Relaxed structures: Fm-3m LaBi(100) on Pbcm TlF(100)

5 cells of LaBi(100) on 4 of TlF(100), with [031] along [001]; the film is strained by +2.2% and −3.8% in the plane and +0.4% along its normal. The learned potential PET-MAD placed the film on the substrate, for up to three pairs of terminations. DFT then relaxed up to 6 Å on each side of the interface, with the rest of the substrate held and the rest of the film rigid, and the same atoms of each slab alone.

The interface (20 Bi, 48 F, 20 La and 48 Tl atoms), relaxed in r2SCAN+rVV10:
136
Lattice="10.0876 0 0 0 10.7111 0 0 0 43.2" pbc="T T F"
Tl 3.783 0.067 7.227
Tl 8.827 0.067 7.227
Tl 1.263 2.627 7.233
Tl 6.307 2.627 7.233
Tl 3.783 5.422 7.227
Tl 8.827 5.422 7.227
Tl 1.263 7.982 7.233
Tl 6.307 7.982 7.233
F 3.786 3.015 7.991
F 8.83 3.015 7.991
F 1.266 5.038 7.99
F 6.31 5.038 7.99
F 3.786 8.371 7.991
F 8.83 8.371 7.991
F 1.266 10.394 7.99
F 6.31 10.394 7.99
F 3.782 0.336 9.652
F 8.826 0.336 9.652
F 1.258 2.349 9.656
F 6.302 2.349 9.656
F 3.782 5.692 9.652
F 8.826 5.692 9.652
F 1.258 7.705 9.656
F 6.302 7.705 9.656
Tl 3.78 2.744 10.409
Tl 8.824 2.744 10.409
Tl 1.259 5.292 10.409
Tl 6.303 5.292 10.409
Tl 3.78 8.099 10.409
Tl 8.824 8.099 10.409
Tl 1.259 10.648 10.409
Tl 6.303 10.648 10.409
Tl 3.783 0.07 13.326
Tl 8.827 0.07 13.326
Tl 1.261 2.608 13.326
Tl 6.305 2.608 13.326
Tl 3.783 5.425 13.326
Tl 8.827 5.425 13.326
Tl 1.261 7.963 13.326
Tl 6.305 7.963 13.326
F 3.783 3.015 14.077
F 8.827 3.015 14.077
F 1.261 5.018 14.077
F 6.305 5.018 14.077
F 3.783 8.37 14.077
F 8.827 8.37 14.077
F 1.261 10.374 14.077
F 6.305 10.374 14.077
F 3.783 0.337 15.748
F 8.827 0.337 15.748
F 1.261 2.341 15.748
F 6.305 2.341 15.748
F 3.783 5.693 15.748
F 8.827 5.693 15.748
F 1.261 7.696 15.748
F 6.305 7.696 15.748
Tl 3.783 2.748 16.498
Tl 8.827 2.748 16.498
Tl 1.261 5.286 16.498
Tl 6.305 5.286 16.498
Tl 3.783 8.103 16.498
Tl 8.827 8.103 16.498
Tl 1.261 10.641 16.498
Tl 6.305 10.641 16.498
Tl 8.834 0.045 19.151
Tl 3.783 0.063 19.428
Tl 1.262 2.664 19.449
Tl 8.781 5.389 19.438
Tl 1.309 7.916 19.416
Tl 6.289 7.979 19.406
Tl 6.248 2.573 19.459
Tl 3.814 5.409 19.477
F 8.857 8.418 19.945
F 1.234 10.392 19.892
F 8.786 2.916 20.006
F 6.46 10.376 20.114
F 1.252 5.063 20.222
F 3.749 3.051 20.302
F 6.301 4.961 20.3
F 3.824 8.415 20.263
F 3.695 0.356 21.841
F 8.805 5.695 21.846
F 6.332 7.571 21.795
F 6.101 2.242 21.859
F 1.167 2.539 21.869
F 3.824 5.709 21.874
F 1.417 7.778 21.857
Tl 8.808 8.169 22.497
Tl 1.185 10.66 22.462
Tl 8.721 2.884 22.585
Tl 1.252 5.315 22.63
Tl 6.151 10.568 22.638
Tl 3.749 2.724 22.668
Tl 6.275 5.335 22.668
Tl 3.763 8.063 22.666
F 8.719 0.368 23.676
La 8.767 0.3 25.905
Bi 5.717 1.394 25.938
Bi 9.788 3.54 25.949
Bi 3.724 5.656 25.893
Bi 7.737 7.747 25.901
Bi 1.731 9.925 25.911
La 4.732 8.862 26.045
La 2.72 2.454 26.08
La 6.741 4.58 26.089
La 0.699 6.705 26.065
Bi 8.768 0.293 29.331
La 5.753 1.362 29.279
Bi 2.718 2.441 29.327
La 9.771 3.491 29.291
Bi 6.75 4.585 29.334
La 3.725 5.658 29.28
Bi 0.697 6.725 29.312
La 7.761 7.812 29.278
Bi 4.731 8.866 29.31
La 1.697 9.942 29.277
La 8.768 0.301 32.645
Bi 5.74 1.366 32.593
La 2.716 2.443 32.645
Bi 9.775 3.508 32.593
La 6.751 4.585 32.645
Bi 3.723 5.65 32.593
La 0.698 6.728 32.645
Bi 7.758 7.792 32.593
La 4.733 8.87 32.645
Bi 1.705 9.934 32.593
La 5.743 1.372 35.808
La 9.778 3.514 35.808
La 3.725 5.657 35.808
La 7.76 7.799 35.808
La 1.708 9.941 35.808
Bi 8.771 0.298 35.947
Bi 2.718 2.441 35.947
Bi 6.753 4.583 35.947
Bi 0.701 6.725 35.947
Bi 4.736 8.867 35.947

The strained slab of Fm-3m LaBi(100) alone (20 Bi and 20 La atoms), relaxed in r2SCAN+rVV10:
40
Lattice="10.0876 0 0 0 10.7111 0 0 0 23.04" pbc="T T F"
Bi 5.749 1.37 6.491
Bi 9.784 3.512 6.491
Bi 3.732 5.654 6.491
Bi 7.767 7.796 6.491
Bi 1.714 9.939 6.491
La 8.776 0.299 6.653
La 2.723 2.441 6.653
La 6.758 4.583 6.653
La 0.706 6.725 6.653
La 4.741 8.868 6.653
Bi 8.775 0.298 9.896
La 5.749 1.369 9.853
Bi 2.722 2.44 9.896
La 9.784 3.511 9.853
Bi 6.757 4.582 9.896
La 3.731 5.654 9.853
Bi 0.705 6.724 9.896
La 7.766 7.796 9.853
Bi 4.74 8.867 9.896
La 1.714 9.938 9.853
La 8.778 0.3 13.213
Bi 5.749 1.365 13.162
La 2.725 2.442 13.213
Bi 9.784 3.507 13.162
La 6.76 4.584 13.213
Bi 3.732 5.649 13.162
La 0.708 6.727 13.213
Bi 7.767 7.791 13.162
La 4.743 8.869 13.213
Bi 1.714 9.933 13.162
La 5.752 1.371 16.376
La 9.787 3.513 16.376
La 3.735 5.655 16.376
La 7.77 7.798 16.376
La 1.717 9.94 16.376
Bi 8.78 0.297 16.515
Bi 2.728 2.44 16.515
Bi 6.763 4.582 16.515
Bi 0.71 6.724 16.515
Bi 4.745 8.866 16.515
